Relaxed crystal structures

NaBa2O (Cmme), relaxed in r2SCAN+rVV10:
{"group": "Cmme", "cell": {"a": 6.554, "b": 15.294, "c": 7.083}, "sites": [["Na", "4g", 0, 0.25, 0.3226], ["Ba", "8m", 0, 0.0863, 0.811], ["O", "4a", 0.25, 0, 0]]}

NaBa2O (Cmme), relaxed in PBEsol:
{"group": "Cmme", "cell": {"a": 6.492, "b": 15.064, "c": 6.927}, "sites": [["Na", "4g", 0, 0.25, 0.3135], ["Ba", "8m", 0, 0.0867, 0.8074], ["O", "4a", 0.25, 0, 0]]}

Ba6Bi3O2 (I4/mmm), relaxed in r2SCAN+rVV10:
{"group": "I4/mmm", "cell": {"a": 5.301, "c": 28.404}, "sites": [["Ba", "4e", 0, 0, 0.3052], ["Ba", "8g", 0, 0.5, 0.0857], ["Bi", "2a", 0, 0, 0], ["Bi", "4e", 0, 0, 0.1753], ["O", "4e", 0, 0, 0.3944]]}

Ba10Ge7O3 (P-6m2), relaxed in r2SCAN+rVV10:
{"group": "P-6m2", "cell": {"a": 11.817, "c": 4.998}, "sites": [["Ba", "1a", 0, 0, 0], ["Ba", "3j", 0.2101, 0.7899, 0], ["Ba", "3j", 0.7882, 0.2118, 0], ["Ba", "3k", 0.4974, 0.5026, 0.5], ["Ge", "1d", "1/3", "2/3", 0.5], ["Ge", "6m", 0.2101, 0.0005, 0.5], ["O", "3j", 0.5296, 0.4704, 0]]}

Ba2CuO3 (Immm), relaxed in r2SCAN+rVV10:
{"group": "Immm", "cell": {"a": 3.78, "b": 4.086, "c": 13.039}, "sites": [["Ba", "4i", 0, 0, 0.3542], ["Cu", "2a", 0, 0, 0], ["O", "2d", 0.5, 0, 0.5], ["O", "4i", 0, 0, 0.1472]]}

Ba3GaO (Pm-3m), relaxed in r2SCAN+rVV10:
{"group": "Pm-3m", "cell": {"a": 5.4}, "sites": [["Ba", "3c", 0, 0.5, 0.5], ["Ga", "1a", 0, 0, 0], ["O", "1b", 0.5, 0.5, 0.5]]}
